Relaxed structures from a DFT study of interstitial H near the interface of nitrided SiO2 on the polar faces of 4H-SiC

They can include metastable forms and reference structures, such as a clean host or a free molecule. Learned potentials proposed many of the starting structures, and made any amorphous part.

A periodic cell (C83H4N13O62Si122, charge -1), relaxed in r2SCAN:
284
Lattice="11.0972 0 0 -0.4268 11.089 0 -0.4669 -0.38 26.8402" pbc="T T T"
C 8.039 0.684 0.604
C 2.051 2.053 0.715
C 6.356 6.496 0.74
C 3.307 7.28 0.688
C 0.226 7.938 0.686
C 10.153 2.928 0.812
N 5.029 1.37 0.948
C 1.237 5.05 0.866
N 8.397 8.777 0.895
N 5.434 9.561 0.877
N 2.476 10.243 0.949
N 10.57 10.963 0.912
N 7.118 3.595 0.987
N 4.216 4.277 0.977
N 9.271 5.813 1.012
Si 9.76 1.127 1.336
Si 5.05 7.844 1.27
Si 2.016 8.544 1.326
Si 10.069 9.281 1.298
Si 7.132 10.002 1.27
Si 1.604 0.32 1.36
Si 6.709 1.889 1.363
Si 3.78 2.581 1.361
Si 0.788 3.323 1.425
Si 8.8 4.123 1.435
Si 5.864 4.767 1.437
Si 2.967 5.508 1.422
Si 8.066 7.064 1.391
Si 4.165 10.752 1.364
Si -0.137 6.24 1.464
C 9.712 1.129 3.236
C 5.014 7.767 3.196
C 2.012 8.492 3.229
C 10.146 9.234 3.215
C 7.15 10.02 3.199
C 1.601 0.374 3.255
C 6.731 1.851 3.256
C 3.733 2.588 3.264
C 0.768 3.329 3.297
C 8.852 4.082 3.305
C 5.875 4.822 3.306
C 2.902 5.56 3.294
C -0.1 6.282 3.318
C 7.996 7.05 3.274
C 4.164 10.727 3.256
Si 6.297 0.134 3.884
Si 3.309 0.866 3.893
Si 0.325 1.602 3.893
Si 8.429 2.348 3.897
Si 5.446 3.084 3.902
Si 2.474 3.826 3.914
Si 10.568 4.556 3.923
Si 7.575 5.323 3.921
Si 4.603 6.059 3.903
Si 1.61 6.783 3.905
Si 9.707 7.533 3.902
Si 6.718 8.291 3.86
Si 3.73 9.001 3.861
Si 0.742 9.735 3.873
Si 8.859 10.482 3.854
C 6.293 0.137 5.786
C 3.308 0.873 5.79
C 0.32 1.608 5.785
C 8.43 2.351 5.791
C 5.449 3.093 5.793
C 2.465 3.835 5.799
C 10.566 4.569 5.804
C 7.574 5.324 5.804
C 4.597 6.063 5.793
C 1.604 6.791 5.798
C 9.704 7.536 5.792
C 6.712 8.281 5.771
C 3.728 9.003 5.773
C 0.744 9.736 5.774
C 8.854 10.479 5.761
Si 1.599 0.37 6.4
Si 9.708 1.11 6.397
Si 6.723 1.86 6.418
Si 3.744 2.601 6.412
Si 0.754 3.336 6.41
Si 8.851 4.085 6.407
Si 5.868 4.825 6.42
Si 2.892 5.564 6.414
Si -0.112 6.305 6.409
Si 7.995 7.05 6.417
Si 5.01 7.784 6.415
Si 2.024 8.514 6.42
Si 10.134 9.258 6.411
Si 7.145 9.998 6.407
Si 4.158 10.729 6.412
C 1.599 0.37 8.282
C 9.705 1.11 8.277
C 6.72 1.867 8.308
C 3.746 2.608 8.291
C 0.75 3.343 8.291
C 8.842 4.095 8.28
C 5.862 4.827 8.309
C 2.891 5.568 8.293
C -0.119 6.315 8.287
C 7.996 7.051 8.311
C 5.006 7.784 8.308
C 2.019 8.517 8.32
C 10.133 9.265 8.307
C 7.141 10 8.302
C 4.153 10.732 8.31
Si -0.102 -0.1 8.938
Si 8.001 0.635 8.936
Si 5.01 1.372 8.941
Si 2.047 2.085 8.891
Si 10.107 2.844 8.87
Si 7.145 3.599 8.936
Si 4.157 4.333 8.947
Si 1.177 5.102 8.892
Si 9.281 5.812 8.934
Si 6.286 6.554 8.942
Si 8.426 8.779 8.942
Si 5.434 9.503 8.946
Si 3.301 7.286 8.955
Si 0.305 8.028 8.953
Si 2.444 10.242 8.957
C 10.097 2.847 10.72
C -0.098 -0.086 10.844
C 8 0.644 10.833
C 5.003 1.377 10.835
C 2.054 2.079 10.751
C 7.15 3.608 10.828
C 1.174 5.118 10.753
C 9.282 5.813 10.836
C 6.286 6.559 10.835
C 8.424 8.792 10.836
C 5.424 9.499 10.845
C 4.157 4.34 10.853
C 3.29 7.282 10.86
C 0.29 8.029 10.862
C 2.434 10.241 10.868
Si 0.742 3.346 11.159
Si 9.72 1.155 11.444
Si 6.711 1.885 11.446
Si 8.876 4.076 11.444
Si 8 7.061 11.441
Si 1.601 0.407 11.511
Si 3.714 2.612 11.465
Si 5.876 4.835 11.474
Si 2.854 5.552 11.491
Si -0.112 6.288 11.496
Si 4.997 7.768 11.49
Si 1.995 8.507 11.492
Si 10.128 9.292 11.484
Si 7.128 10.014 11.463
Si 4.15 10.74 11.472
C 0.742 3.345 12.883
C 9.734 1.187 13.341
C 6.693 1.902 13.311
C 8.005 7.076 13.304
C 7.112 10.03 13.349
C 3.696 2.627 13.368
C 8.908 4.066 13.363
C 5.912 4.852 13.377
C 2.833 5.521 13.425
C -0.122 6.269 13.45
C 4.976 7.747 13.403
C 1.975 8.499 13.374
C 10.119 9.328 13.392
C 4.142 10.73 13.363
C 1.602 0.432 13.501
Si 0.367 1.855 13.909
Si 8.412 2.374 13.936
Si 2.223 3.752 13.896
Si -0.367 4.399 13.913
Si 7.666 5.348 13.928
Si 3.689 8.999 13.937
Si 6.255 0.186 13.967
Si 3.344 0.91 14.024
Si 5.432 3.151 13.986
Si 4.564 5.992 14.036
Si 9.68 7.601 13.972
Si 6.704 8.282 13.975
Si 8.808 10.571 13.955
Si 1.574 6.747 14.092
Si 0.726 9.757 14.079
C 0.746 3.318 15.205
O 7.944 5.476 15.54
H 6.706 8.271 15.454
O 3.645 1.009 15.644
O 8.399 2.207 15.574
O 3.494 8.946 15.559
O 8.547 10.755 15.585
N 6.29 0.455 15.707
N 5.391 3.153 15.729
O 4.583 5.754 15.668
N 9.495 7.806 15.681
N 0.746 9.437 15.818
N 1.632 6.806 15.867
Si 7.919 0.774 16.208
Si 5.053 1.535 16.327
H 0.738 3.292 16.294
Si 2.139 8.446 16.308
Si 8.965 6.35 16.449
Si 4.979 4.545 16.704
O 10.339 5.469 16.699
Si -0.615 8.802 16.71
Si 0.603 6.266 17.184
O 3.776 4 17.662
O 6.086 5.173 17.718
O 0.021 7.695 17.723
O 7.919 0.862 17.78
O 8.17 6.795 17.751
O 2.583 8.438 17.834
O 9.809 9.744 17.829
O 4.896 1.664 17.93
Si 6.833 6.344 18.547
O 1.15 5.661 18.602
O 5.897 7.654 18.729
Si 3.957 2.776 18.756
O 0.279 0.712 18.875
O 2.519 2.044 18.978
Si 10.025 10.514 19.239
Si 7.6 0.35 19.277
O 6.012 10.301 19.29
Si 2.429 8.878 19.374
O 2.03 10.441 19.359
Si 1.743 0.797 19.6
O 8.987 -0.276 19.774
Si 5.491 8.83 19.772
O 7.426 5.835 19.945
Si 0.662 6.368 20.027
O 3.9 8.792 20.02
O 7.357 1.672 20.136
O 4.581 3.338 20.1
O 10.126 6.172 20.099
O 1.389 7.843 20.085
O -0.383 9.843 20.583
Si 8.785 5.476 20.747
O 8.859 3.854 20.837
H 4.364 1.222 20.859
O 1.42 0.892 21.2
O 6.16 8.469 21.188
Si 7.793 2.701 21.333
O 1.181 5.65 21.387
Si 4.985 2.422 21.54
O 6.4 3.371 21.733
Si 0.197 10.713 21.852
O 7.63 10.387 22.144
O 8.603 6.095 22.224
O 8.61 1.857 22.48
Si 6.609 9.209 22.54
O 5.786 1.238 22.568
O 3.873 2.992 22.638
O 10.509 0.095 22.79
O 1.243 9.918 22.81
Si 8.934 0.357 22.979
Si 1.298 5.75 22.99
O 2.351 6.893 23.435
O 7.366 8.13 23.435
O 5.374 9.807 23.378
O 1.817 4.342 23.545
Si 7.747 6.579 23.482
Si 5.347 0.245 23.697
O 6.428 5.665 23.66
O -0.088 6.109 23.739
O 3.747 0.195 23.86
Si 3.19 3.583 23.933
Si 2.062 10.343 24.15
O 8.574 0.013 24.549
O 4.215 4.607 24.686
O 4.601 7.259 24.684
Si 5.297 5.791 24.791
O 8.643 6.506 24.815
Si 3.008 7.493 24.772
O 2.586 9.028 24.917
O 2.651 2.515 25.049
O 1.536 0.101 25.148
O 6.067 0.714 25.106
Si 10.134 6.025 25.091
O -0.05 2.12 25.222
O 8.267 2.336 25.39
O 9.994 4.441 25.471
Si 7.608 0.825 25.576
Si 1.445 1.634 25.666
Si 9.741 2.882 25.823
O 2.542 6.682 26.117
O -0.279 7.122 26.123
O 6.107 5.79 26.198
H 0.814 4.674 26.616

A periodic cell (C83H4N13O62Si122, charge +1), relaxed in r2SCAN:
284
Lattice="11.0972 0 0 -0.4268 11.089 0 -0.4669 -0.38 26.8402" pbc="T T T"
C 7.984 0.702 0.555
C 2.026 2.06 0.723
C 3.286 7.29 0.705
C 0.208 7.95 0.697
C 10.128 2.941 0.806
C 6.341 6.517 0.765
N 5.005 1.379 0.934
C 1.214 5.06 0.874
N 8.374 8.788 0.898
N 5.405 9.568 0.877
N 10.543 10.972 0.908
N 7.094 3.609 0.981
N 4.192 4.286 0.982
N 9.25 5.826 1.017
N 2.449 10.251 0.952
Si 9.728 1.137 1.316
Si 5.027 7.854 1.289
Si 1.994 8.553 1.341
Si 10.046 9.29 1.304
Si 7.103 10.008 1.262
Si 1.576 0.326 1.369
Si 6.68 1.904 1.359
Si 3.757 2.59 1.37
Si 0.763 3.333 1.433
Si 8.776 4.137 1.439
Si 5.841 4.778 1.443
Si 2.944 5.516 1.434
Si 8.049 7.078 1.412
Si 4.138 10.759 1.369
Si -0.159 6.251 1.475
C 9.683 1.135 3.224
C 4.993 7.774 3.208
C 1.992 8.499 3.24
C 10.125 9.241 3.221
C 7.128 10.03 3.196
C 1.577 0.38 3.261
C 6.71 1.858 3.253
C 3.712 2.593 3.269
C 0.745 3.335 3.303
C 8.831 4.089 3.309
C 5.856 4.83 3.312
C 2.882 5.565 3.304
C -0.119 6.289 3.328
C 7.98 7.058 3.289
C 4.142 10.735 3.26
Si 6.276 0.141 3.885
Si 3.287 0.871 3.898
Si 0.3 1.606 3.892
Si 8.407 2.354 3.896
Si 5.426 3.091 3.905
Si 2.453 3.83 3.919
Si 10.547 4.562 3.929
Si 7.557 5.33 3.928
Si 4.583 6.064 3.911
Si 1.591 6.788 3.914
Si 9.69 7.54 3.912
Si 6.699 8.299 3.866
Si 3.71 9.007 3.87
Si 0.721 9.74 3.881
Si 8.837 10.488 3.852
C 6.276 0.139 5.791
C 3.29 0.874 5.798
C 0.3 1.608 5.788
C 8.412 2.352 5.794
C 5.432 3.094 5.799
C 2.448 3.835 5.807
C 10.549 4.57 5.813
C 7.558 5.326 5.813
C 4.58 6.065 5.803
C 1.588 6.792 5.809
C 9.689 7.538 5.803
C 6.695 8.284 5.78
C 3.711 9.005 5.783
C 0.727 9.738 5.784
C 8.836 10.481 5.764
Si 1.581 0.372 6.403
Si 9.69 1.111 6.397
Si 6.707 1.861 6.419
Si 3.728 2.601 6.415
Si 0.736 3.336 6.413
Si 8.834 4.085 6.41
Si 5.852 4.825 6.424
Si 2.876 5.565 6.42
Si -0.127 6.306 6.415
Si 7.979 7.052 6.421
Si 4.995 7.786 6.421
Si 2.008 8.515 6.425
Si 10.118 9.26 6.415
Si 7.129 10 6.409
Si 4.141 10.73 6.416
C 1.585 0.368 8.291
C 9.69 1.107 8.285
C 6.707 1.864 8.317
C 3.733 2.606 8.301
C 0.738 3.339 8.301
C 8.829 4.091 8.291
C 5.848 4.824 8.32
C 2.878 5.565 8.305
C -0.132 6.311 8.298
C 7.981 7.048 8.322
C 4.993 7.78 8.32
C 2.006 8.514 8.331
C 10.12 9.263 8.317
C 7.128 9.996 8.312
C 4.14 10.729 8.321
Si -0.116 -0.103 8.938
Si 7.987 0.63 8.935
Si 4.997 1.368 8.942
Si 2.036 2.082 8.895
Si 10.096 2.84 8.87
Si 7.131 3.595 8.936
Si 1.165 5.098 8.896
Si 9.269 5.809 8.934
Si 6.273 6.55 8.948
Si 8.413 8.774 8.945
Si 4.145 4.33 8.952
Si 3.289 7.282 8.961
Si 0.293 8.025 8.956
Si 5.42 9.497 8.951
Si 2.43 10.237 8.959
C 10.089 2.839 10.728
C 7.989 0.635 10.845
C 4.992 1.369 10.849
C 2.047 2.072 10.764
C 7.138 3.599 10.842
C 1.166 5.11 10.764
C 9.273 5.807 10.846
C 8.416 8.781 10.849
C -0.108 -0.093 10.856
C 4.148 4.332 10.869
C 6.276 6.548 10.853
C 3.28 7.275 10.876
C 0.281 8.022 10.873
C 5.414 9.487 10.861
C 2.423 10.232 10.879
Si 0.737 3.339 11.163
Si 9.712 1.147 11.434
Si 6.697 1.874 11.436
Si 8.867 4.072 11.427
Si 7.989 7.05 11.448
Si 1.593 0.398 11.51
Si 3.706 2.606 11.472
Si 5.865 4.827 11.484
Si 2.846 5.546 11.498
Si -0.118 6.281 11.496
Si 4.986 7.754 11.502
Si 1.986 8.498 11.499
Si 10.12 9.282 11.484
Si 7.12 9.998 11.46
Si 4.138 10.727 11.47
C 0.738 3.331 12.892
C 6.685 1.882 13.33
C 8 7.06 13.324
C 9.727 1.175 13.365
C 3.694 2.618 13.394
C 8.905 4.058 13.366
C 5.908 4.835 13.41
C 2.826 5.509 13.444
C 4.969 7.726 13.433
C 1.968 8.489 13.39
C 10.114 9.317 13.405
C 7.112 10.008 13.361
C 4.135 10.716 13.37
C 1.593 0.421 13.513
C -0.127 6.257 13.459
Si 8.407 2.366 13.831
Si 6.25 0.15 13.947
Si 0.375 1.847 13.922
Si 2.217 3.746 13.906
Si -0.361 4.393 13.914
Si 7.661 5.34 13.935
Si 3.682 8.984 13.949
Si 8.806 10.549 13.944
Si 3.334 0.894 14.023
Si 5.422 3.138 14.004
Si 9.681 7.585 13.974
Si 6.696 8.26 13.99
Si 4.55 5.968 14.069
Si 1.569 6.738 14.104
Si 0.723 9.747 14.092
C 0.737 3.308 15.217
H 6.712 8.26 15.473
O 8.392 2.222 15.629
O 7.986 5.397 15.562
O 3.491 8.953 15.575
O 8.562 10.787 15.593
N 6.29 0.403 15.707
O 3.639 0.99 15.652
O 4.552 5.671 15.712
N 9.504 7.779 15.686
N 5.445 3.103 15.781
N 0.739 9.431 15.84
N 1.636 6.8 15.885
H 7.971 2.984 16.071
Si 7.871 0.644 16.264
Si 5.046 1.474 16.324
H 0.729 3.285 16.307
Si 2.14 8.442 16.32
Si 8.997 6.324 16.452
O 10.364 5.445 16.729
Si -0.615 8.775 16.721
Si 5.014 4.503 16.758
Si 0.622 6.259 17.208
O 6.139 5.164 17.73
O 0.028 7.686 17.748
O 7.891 0.905 17.811
O 3.914 3.923 17.834
O 8.214 6.778 17.758
O 2.596 8.423 17.846
O 9.747 9.697 17.832
O 4.913 1.522 17.936
Si 6.876 6.355 18.549
O 1.17 5.658 18.63
O 5.951 7.676 18.703
O 0.288 0.646 18.823
Si 3.995 2.595 18.782
O 2.516 1.99 18.98
Si 10.017 10.47 19.229
Si 7.612 0.39 19.336
O 6.029 10.341 19.335
Si 2.47 8.856 19.385
O 2.08 10.425 19.387
Si 1.722 0.74 19.585
O 9.008 -0.231 19.792
Si 5.536 8.834 19.765
O 7.443 5.813 19.948
O 3.949 8.778 20.018
O 10.145 6.217 20.125
Si 0.688 6.374 20.053
O 1.431 7.838 20.112
O 7.41 1.75 20.167
O 4.633 2.825 20.234
O -0.378 9.806 20.564
Si 8.811 5.53 20.777
O 8.926 3.9 20.887
O 1.404 0.866 21.179
O 6.242 8.447 21.154
Si 7.917 2.725 21.38
O 1.194 5.647 21.409
Si 5.123 2.628 21.765
Si 0.204 10.67 21.842
O 6.543 3.399 21.93
O 5.436 1.083 22.161
O 8.573 6.157 22.233
O 7.583 10.442 22.157
O 8.652 1.842 22.521
Si 6.605 9.213 22.518
O 10.515 0.036 22.778
O 3.971 3.127 22.76
O 1.26 9.903 22.801
Si 8.963 0.328 23.017
Si 1.291 5.784 23.017
O 5.3 9.813 23.248
Si 5.273 0.242 23.54
Si 7.729 6.624 23.511
O 2.346 6.925 23.452
O 7.344 8.18 23.469
O 1.825 4.376 23.573
O 6.396 5.719 23.671
O -0.105 6.132 23.74
O 3.71 0.231 23.864
Si 3.181 3.666 24.056
Si 2.032 10.36 24.163
O 8.611 0.002 24.578
O 4.589 7.324 24.703
O 6.134 0.867 24.782
O 4.203 4.683 24.789
Si 5.297 5.868 24.838
O 8.633 6.54 24.826
Si 2.992 7.528 24.799
O 2.573 9.064 24.937
O 1.5 0.132 25.127
O 2.651 2.532 25.081
Si 10.124 6.052 25.106
O -0.056 2.16 25.214
O 8.268 2.362 25.354
Si 7.595 0.863 25.522
O 9.977 4.469 25.466
Si 1.421 1.653 25.687
Si 9.732 2.911 25.827
O 2.526 6.705 26.127
O -0.286 7.145 26.128
O 6.133 5.867 26.215
H 0.791 4.686 26.623

A periodic cell (C83H4N13O62Si122, charge -1), relaxed in r2SCAN:
284
Lattice="11.0972 0 0 -0.4268 11.089 0 -0.4669 -0.38 26.8402" pbc="T T T"
C 7.99 0.704 0.548
C 2.03 2.058 0.721
C 3.288 7.284 0.694
C 0.207 7.944 0.685
C 10.134 2.939 0.804
C 6.343 6.509 0.752
N 5.009 1.372 0.932
C 1.219 5.054 0.869
N 8.378 8.782 0.891
N 5.41 9.562 0.871
N 2.454 10.245 0.947
N 10.547 10.966 0.903
N 7.098 3.602 0.979
N 4.197 4.279 0.977
N 9.251 5.818 1.011
Si 9.733 1.133 1.314
Si 5.03 7.847 1.281
Si 1.996 8.545 1.335
Si 10.049 9.284 1.303
Si 7.108 10.005 1.258
Si 1.581 0.32 1.366
Si 6.685 1.897 1.361
Si 3.761 2.583 1.371
Si 0.768 3.329 1.435
Si 8.78 4.13 1.44
Si 5.846 4.772 1.441
Si 2.948 5.51 1.431
Si 8.051 7.07 1.407
Si 4.143 10.752 1.369
Si -0.156 6.245 1.468
C 9.689 1.127 3.218
C 4.998 7.765 3.2
C 1.996 8.489 3.232
C 10.13 9.231 3.215
C 7.134 10.022 3.189
C 1.583 0.371 3.255
C 6.715 1.849 3.25
C 3.718 2.584 3.265
C 0.751 3.327 3.299
C 8.836 4.08 3.306
C 5.861 4.821 3.307
C 2.887 5.556 3.298
C -0.115 6.28 3.319
C 7.984 7.049 3.282
C 4.147 10.725 3.255
Si 6.282 0.132 3.887
Si 3.292 0.861 3.9
Si 0.305 1.597 3.893
Si 8.413 2.345 3.899
Si 5.432 3.082 3.908
Si 2.459 3.821 3.921
Si 10.552 4.554 3.931
Si 7.562 5.321 3.93
Si 4.588 6.055 3.912
Si 1.595 6.778 3.914
Si 9.695 7.53 3.912
Si 6.704 8.29 3.866
Si 3.715 8.997 3.87
Si 0.727 9.73 3.881
Si 8.843 10.479 3.854
C 6.283 0.126 5.787
C 3.296 0.861 5.792
C 0.307 1.596 5.783
C 8.42 2.34 5.79
C 5.439 3.082 5.794
C 2.454 3.823 5.802
C 10.556 4.559 5.808
C 7.565 5.314 5.809
C 4.587 6.052 5.798
C 1.594 6.779 5.802
C 9.695 7.526 5.797
C 6.702 8.271 5.774
C 3.717 8.992 5.777
C 0.733 9.725 5.778
C 8.843 10.469 5.76
Si 1.587 0.358 6.409
Si 9.697 1.098 6.405
Si 6.715 1.848 6.426
Si 3.734 2.588 6.42
Si 0.743 3.324 6.418
Si 8.841 4.073 6.418
Si 5.859 4.813 6.431
Si 2.883 5.552 6.424
Si -0.121 6.293 6.421
Si 7.986 7.038 6.429
Si 5.002 7.772 6.426
Si 2.014 8.501 6.431
Si 10.124 9.246 6.422
Si 7.136 9.986 6.416
Si 4.148 10.717 6.42
C 1.591 0.351 8.287
C 9.699 1.089 8.282
C 6.716 1.849 8.312
C 3.74 2.589 8.294
C 0.744 3.323 8.294
C 8.838 4.076 8.287
C 5.858 4.808 8.316
C 2.886 5.549 8.299
C -0.124 6.296 8.295
C 7.991 7.031 8.319
C 5.002 7.764 8.314
C 2.014 8.498 8.326
C 10.127 9.245 8.313
C 7.137 9.98 8.307
C 4.149 10.713 8.314
Si 7.996 0.615 8.947
Si 5.007 1.353 8.948
Si 2.042 2.065 8.901
Si 10.102 2.823 8.882
Si 7.142 3.58 8.95
Si 1.172 5.081 8.903
Si -0.109 -0.123 8.953
Si 4.153 4.313 8.957
Si 9.278 5.791 8.951
Si 6.282 6.534 8.958
Si 3.297 7.266 8.967
Si 0.3 8.007 8.969
Si 8.422 8.757 8.957
Si 5.43 9.481 8.957
Si 2.439 10.222 8.964
C 10.096 2.818 10.728
C 7.998 0.617 10.841
C 5.005 1.352 10.838
C 2.053 2.051 10.759
C 7.152 3.583 10.84
C 1.175 5.089 10.759
C 9.285 5.786 10.849
C 6.287 6.53 10.849
C 8.425 8.761 10.848
C -0.102 -0.121 10.857
C 4.157 4.312 10.858
C 3.291 7.255 10.868
C 0.29 8 10.874
C 5.425 9.47 10.852
C 2.435 10.214 10.869
Si 0.741 3.319 11.173
Si 1.598 0.374 11.521
Si 9.72 1.125 11.459
Si 6.712 1.86 11.457
Si 3.715 2.585 11.473
Si 8.881 4.05 11.467
Si 5.876 4.806 11.493
Si 2.855 5.522 11.501
Si -0.108 6.259 11.522
Si 8.003 7.03 11.469
Si 4.997 7.737 11.509
Si 1.996 8.481 11.503
Si 10.125 9.253 11.517
Si 7.131 9.982 11.475
Si 4.151 10.713 11.472
C 0.739 3.313 12.895
C 6.697 1.871 13.322
C 8.009 7.035 13.322
C 9.737 1.147 13.355
C 3.701 2.592 13.376
C 8.919 4.036 13.38
C 5.911 4.814 13.393
C 2.838 5.483 13.427
C 4.979 7.71 13.425
C 1.984 8.473 13.38
C 10.114 9.27 13.428
C 7.12 9.992 13.356
C 4.149 10.701 13.355
C 1.601 0.389 13.502
C -0.105 6.229 13.462
Si 0.375 1.816 13.914
Si 8.422 2.346 13.945
Si 2.225 3.714 13.9
Si 3.697 8.975 13.942
Si 6.266 0.146 13.957
Si 3.341 0.87 14.012
Si 5.434 3.118 14.005
Si -0.353 4.373 13.957
Si 7.669 5.316 13.964
Si 6.716 8.242 14
Si 8.816 10.524 13.974
Si 4.562 5.947 14.057
Si 1.592 6.722 14.097
Si 9.677 7.525 14.058
Si 0.721 9.712 14.103
C 0.77 3.253 15.211
H 6.716 8.256 15.475
O 3.639 0.961 15.635
O 8.395 2.175 15.582
O 7.896 5.407 15.557
O 3.505 8.984 15.564
O 8.55 10.723 15.605
N 6.298 0.402 15.7
O 4.549 5.667 15.691
N 9.514 7.661 15.743
N 5.38 3.1 15.768
N 0.742 9.393 15.843
N 1.73 6.801 15.862
Si 7.921 0.741 16.206
Si 5.055 1.46 16.3
H 0.763 3.227 16.299
Si 2.165 8.442 16.311
O 10.517 5.427 16.486
Si 5.011 4.505 16.748
Si 8.898 6.089 16.697
Si -0.634 8.686 16.712
Si 0.666 6.219 17.125
O 7.911 7.166 17.551
O 0.074 7.625 17.738
O 7.9 0.857 17.785
O 3.892 3.915 17.82
H 8.736 5.04 17.773
O 6.049 5.224 17.763
O 2.646 8.417 17.84
O 4.874 1.499 17.916
O 9.825 9.657 17.851
Si 6.783 6.494 18.468
O 1.188 5.627 18.589
Si 3.947 2.574 18.733
O 5.704 7.68 18.773
O 0.147 0.716 18.899
O 2.448 1.997 18.919
Si 9.963 10.452 19.232
Si 7.575 0.356 19.274
Si 2.402 8.889 19.349
O 1.921 10.43 19.256
O 5.935 10.369 19.328
Si 1.637 0.767 19.538
Si 5.408 8.889 19.789
O 8.493 10.733 19.775
O 7.443 5.989 19.864
Si 0.68 6.373 19.975
O 7.394 1.707 20.14
O 10.144 6.229 20.081
O 1.393 7.848 20.082
O 3.827 8.93 20.105
O 4.553 2.753 20.218
O -0.418 9.828 20.594
Si 8.772 5.566 20.662
O 8.846 3.93 20.773
O 1.435 0.866 21.162
O 6.142 8.515 21.177
Si 7.882 2.737 21.297
O 1.187 5.663 21.363
Si 5.093 2.597 21.725
Si 0.192 10.705 21.831
O 6.499 3.393 21.86
O 5.429 1.067 22.173
O 8.559 6.12 22.171
O 7.582 10.467 22.17
O 8.629 1.895 22.479
Si 6.602 9.24 22.521
O 10.517 0.12 22.771
O 3.965 3.104 22.754
O 1.232 9.929 22.811
Si 8.955 0.388 22.988
Si 1.29 5.789 22.962
O 5.345 9.833 23.345
Si 7.735 6.611 23.444
O 2.352 6.918 23.432
O 7.368 8.172 23.416
O 1.823 4.381 23.53
Si 5.276 0.257 23.566
O 6.389 5.726 23.648
O -0.093 6.138 23.718
O 3.712 0.225 23.891
Si 3.173 3.671 24.028
Si 2.022 10.361 24.162
O 8.61 0.062 24.559
O 4.583 7.326 24.706
O 6.121 0.924 24.803
O 4.195 4.69 24.763
Si 5.297 5.87 24.819
O 8.635 6.52 24.77
Si 2.983 7.52 24.784
O 2.55 9.052 24.927
O 1.502 0.136 25.141
O 2.637 2.551 25.072
Si 10.127 6.058 25.074
O -0.057 2.163 25.215
O 8.263 2.401 25.364
Si 7.592 0.898 25.517
O 9.998 4.479 25.465
Si 1.422 1.659 25.686
Si 9.737 2.925 25.827
O 2.518 6.699 26.117
O -0.301 7.152 26.111
O 6.13 5.855 26.201
H 0.796 4.68 26.619
